Relaxed structures: In0.0625Ga0.9375As0.125Sb0.875/In0.125Al0.4375Ga0.4375Sb on GaSb(001)

Each layer is strained to the substrate's lattice, and an alloy is one quasirandom cell.

Bulk In0.0625Ga0.9375As0.125Sb0.875, strained in its (001) plane (2 As, 15 Ga, 1 In and 14 Sb atoms), relaxed in r2SCAN+rVV10:
32
Lattice="8.6394 0 0 0 8.6394 0 0 0 12.1023" pbc="T T T"
In 0.002 0.011 0.783
Ga 4.225 4.32 0.842
Ga 4.315 8.638 0.757
Ga 0.106 4.305 0.858
As 2.183 4.301 2.301
Sb 6.469 4.305 2.291
Sb 2.262 0.009 2.374
Sb 6.375 0.019 2.374
Ga 2.184 6.364 3.728
Ga 2.261 2.263 3.804
Ga 6.459 6.458 3.805
Ga 6.364 2.187 3.884
Sb 0.008 2.177 5.268
As 4.298 2.194 5.285
Sb 4.304 6.449 5.299
Sb 0.016 6.464 5.267
Ga 4.304 0.102 6.705
Ga 4.319 4.219 6.724
Ga 0.013 0.005 6.784
Ga -0.001 4.317 6.803
Sb 2.176 0.018 8.292
Sb 6.463 0.021 8.295
Sb 2.19 4.303 8.268
Sb 6.449 4.301 8.27
Ga 2.179 2.176 9.808
Ga 6.463 2.192 9.839
Ga 6.447 6.449 9.806
Ga 2.195 6.464 9.785
Sb 0.021 2.264 11.298
Sb 0.018 6.376 11.292
Sb 4.302 2.178 11.376
Sb 4.304 6.461 11.372

A superlattice of the two layers (12 Al, 4 As, 31 Ga, 5 In and 44 Sb atoms), relaxed in r2SCAN:
96
Lattice="8.6394 0 0 0 8.6394 0 0 0 36.9248" pbc="T T T"
Ga 4.314 8.632 0.735
In 8.637 0.027 0.758
Ga 0.104 4.303 0.858
Ga 4.216 4.324 0.869
As 2.173 4.298 2.314
Sb 6.468 4.309 2.299
Sb 2.259 0.011 2.356
Sb 6.372 0.016 2.361
Ga 2.178 6.37 3.729
Ga 2.253 2.253 3.808
Ga 6.459 6.463 3.808
Ga 6.358 2.183 3.878
Sb 0.001 2.174 5.271
As 4.295 2.192 5.289
Sb 0.014 6.467 5.272
Sb 4.302 6.452 5.3
Ga 4.303 0.103 6.713
Ga 4.316 4.22 6.732
Ga 0.01 0.005 6.788
Ga 8.638 4.317 6.806
Sb 2.171 0.019 8.296
Sb 6.465 0.02 8.301
Sb 2.185 4.305 8.28
Sb 6.45 4.3 8.28
Ga 2.174 2.173 9.818
Ga 6.466 2.189 9.849
Ga 2.189 6.471 9.797
Ga 6.449 6.452 9.816
Sb 0.02 2.26 11.319
Sb 0.016 6.385 11.316
Sb 4.301 2.167 11.377
Sb 4.303 6.473 11.375
In -0.001 0.016 12.925
Ga 4.316 0.001 12.885
Ga 4.223 4.32 12.92
Ga 0.104 4.307 12.98
As 2.208 4.303 14.395
Sb 6.441 4.306 14.391
Sb 2.269 0.012 14.513
Sb 6.367 0.025 14.519
Ga 2.211 6.346 15.844
Ga 2.288 2.285 15.926
Ga 6.437 6.444 15.925
Ga 6.338 2.208 16.015
Sb 0.015 2.269 17.342
Sb 0.021 6.372 17.333
As 4.292 2.201 17.466
Sb 4.304 6.438 17.466
In 0.025 -0.001 18.934
Ga 4.286 0.09 18.867
Al 4.319 4.208 18.944
Al 8.638 4.321 18.994
Sb 6.37 0.021 20.514
Sb 2.173 4.315 20.519
Sb 6.464 4.299 20.523
Sb 2.264 0.002 20.562
Al 2.173 2.168 22.074
Al 6.467 2.155 22.095
Ga 2.204 6.468 22.075
Al 6.445 6.484 22.052
Sb 0.019 2.146 23.609
Sb 4.302 2.167 23.637
Sb 0.01 6.491 23.582
Sb 4.32 6.472 23.655
Ga 4.299 0.01 25.169
Al 0.027 4.317 25.152
Ga 4.303 4.309 25.171
Ga 0.029 8.638 25.15
Sb 6.488 0.072 26.645
Sb 6.471 4.242 26.648
Sb 2.182 4.323 26.744
Sb 2.159 8.636 26.739
Ga 2.181 2.157 28.284
Al 6.465 2.158 28.274
Ga 2.186 6.483 28.289
In 6.467 6.478 28.288
Sb 0.007 2.232 29.791
Sb 4.316 2.129 29.87
Sb 0.095 6.408 29.875
Sb 4.238 6.507 29.945
Al 4.299 4.304 31.416
In 0.003 0.022 31.489
Ga 4.303 0.011 31.496
Al 0.028 4.3 31.451
Sb 2.184 4.307 33.009
Sb 6.463 4.32 32.957
Sb 2.24 0.006 33.134
Sb 6.388 8.638 33.138
Al 2.2 2.198 34.614
Al 6.439 2.228 34.604
Ga 2.188 6.44 34.591
Al 6.455 6.41 34.611
Sb 0.008 2.283 36.082
Sb 0.025 6.37 36.113
Sb 4.311 2.205 36.208
Sb 4.297 6.432 36.186
